Relaxed structures: Pm-3m SrZrO3(100) on P4/nmm NdOBr(001)

1 cell of SrZrO3(100) on 1 of NdOBr(001), with [001] along [100]; the film is strained by −2.2% and −2.2% in the plane and +1.3% along its normal. The learned potential PET-MAD placed the film on the substrate, for up to three pairs of terminations. DFT then relaxed up to 6 Å on each side of the interface, with the rest of the substrate held and the rest of the film rigid, and the same atoms of each slab alone.

The interface (6 Br, 6 Nd, 21 O, 5 Sr and 5 Zr atoms), relaxed in r2SCAN+rVV10:
43
Lattice="4.0469 0 0 0 4.0469 0 0 0 56" pbc="T T F"
Br 2.022 0.003 6.672
Nd 0.001 2.024 8.3
O 0.004 0.002 9.538
O 2.028 2.025 9.536
Nd 2.025 0.002 10.778
Br 0 2.023 12.313
Br 2.023 0 14.424
Nd 0 2.023 15.939
O 0 0 17.119
O 2.023 2.023 17.119
Nd 2.023 0 18.299
Br 0 2.023 19.813
Br 2.023 0 21.925
Nd 4.045 2.023 23.45
O 4.045 0 24.633
O 2.022 2.023 24.631
Nd 2.022 0 25.814
Br 4.043 2.023 27.357
O 2.013 2.023 30.168
Zr 4.037 2.022 30.446
O 4.037 4.046 30.685
Sr 2.014 4.045 32.402
O 4.035 2.022 32.458
O 2.011 2.021 34.433
Zr 4.035 2.022 34.568
O 4.032 4.045 34.695
O 4.035 2.022 36.651
Sr 2.012 4.046 36.651
O 2.012 2.022 38.747
Zr 4.035 2.022 38.747
O 4.035 4.046 38.747
O 4.035 2.022 40.843
Sr 2.012 4.046 40.843
O 2.012 2.022 42.939
Zr 4.035 2.022 42.939
O 4.035 4.046 42.939
O 4.035 2.02 45.018
Sr 2.011 4.044 44.967
O 2.006 2.009 47.108
O 4.021 4.041 47.107
Zr 4.031 2.02 47.162
Sr 2.017 0.006 48.95
O 4.023 2.009 49.217

The strained slab of Pm-3m SrZrO3(100) alone (15 O, 5 Sr and 5 Zr atoms), relaxed in r2SCAN+rVV10:
25
Lattice="4.0469 0 0 0 4.0469 0 0 0 32" pbc="T T F"
O 2.003 2.025 6.468
Zr 4.026 2.026 6.727
O 4.026 0.003 6.96
Sr 2.001 0.005 8.657
O 4.029 2.026 8.725
O 2.006 2.025 10.696
Zr 4.027 2.027 10.835
O 4.036 0.003 10.966
Sr 2.001 0.004 12.914
O 4.024 2.027 12.914
O 4.024 0.004 15.01
O 2.001 2.027 15.01
Zr 4.024 2.027 15.01
Sr 2.001 0.004 17.107
O 4.024 2.027 17.107
O 4.024 0.004 19.203
O 2.001 2.027 19.203
Zr 4.024 2.027 19.203
Sr 2 0.003 21.231
O 4.024 2.025 21.281
O 1.994 2.014 23.371
Zr 4.02 2.025 23.425
O 4.01 4.046 23.37
Sr 2.006 0.011 25.213
O 4.012 2.014 25.48

The interface (6 Br, 6 Nd, 21 O, 5 Sr and 5 Zr atoms), relaxed in r2SCAN+rVV10:
43
Lattice="4.0469 0 0 0 4.0469 0 0 0 56" pbc="T T F"
Br 2.022 0.003 6.815
Nd 0.001 2.024 8.443
O 0.004 0.002 9.681
O 2.028 2.025 9.679
Nd 2.025 0.002 10.921
Br 0 2.023 12.455
Br 2.023 0 14.567
Nd 0 2.023 16.081
O 0 0 17.262
O 2.023 2.023 17.262
Nd 2.023 0 18.442
Br 0 2.023 19.956
Br 2.023 0 22.068
Nd 0 2.026 23.593
O 0 0.004 24.775
O 2.024 2.026 24.775
Nd 2.023 0.003 25.958
Br 0 2.027 27.483
O 2.026 0.107 30.342
Sr 0 2.336 30.629
Zr 2.024 0.232 32.408
O 0.002 0.211 32.458
O 2.03 2.241 32.477
O 2.025 0.194 34.541
Sr 4.044 2.267 34.588
O 0 0.217 36.629
Zr 2.023 0.217 36.629
O 2.023 2.24 36.629
O 2.023 0.217 38.725
Sr 0 2.24 38.725
O 0 0.217 40.821
Zr 2.023 0.217 40.821
O 2.023 2.24 40.821
O 2.023 0.217 42.917
Sr 0 2.24 42.917
O 0.005 0.218 44.995
Zr 2.025 0.217 44.99
O 2.044 2.241 44.988
O 2.027 0.214 47.096
Sr 4.041 2.239 47.186
O 2.033 2.236 49.047
O 0.002 0.209 49.089
Zr 2.022 0.214 49.079

The strained slab of Pm-3m SrZrO3(100) alone (15 O, 5 Sr and 5 Zr atoms), relaxed in r2SCAN+rVV10:
25
Lattice="4.0469 0 0 0 4.0469 0 0 0 32" pbc="T T F"
O 2.016 0.095 6.631
Sr 4.045 2.388 6.881
O 4.039 0.188 8.73
Zr 2.018 0.25 8.689
O 2.004 2.25 8.755
O 2.018 0.203 10.819
Sr 0.003 2.298 10.863
O 0 0.236 12.904
Zr 2.023 0.236 12.904
O 2.023 2.26 12.904
O 2.023 0.236 15
Sr 0 2.26 15
O 0 0.236 17.096
Zr 2.023 0.236 17.096
O 2.023 2.26 17.096
O 2.023 0.236 19.192
Sr 0 2.26 19.192
O 0.005 0.238 21.27
Zr 2.025 0.237 21.266
O 2.044 2.26 21.264
O 2.027 0.233 23.371
Sr 4.04 2.258 23.462
O 2.033 2.256 25.323
O 0.002 0.229 25.365
Zr 2.021 0.233 25.354
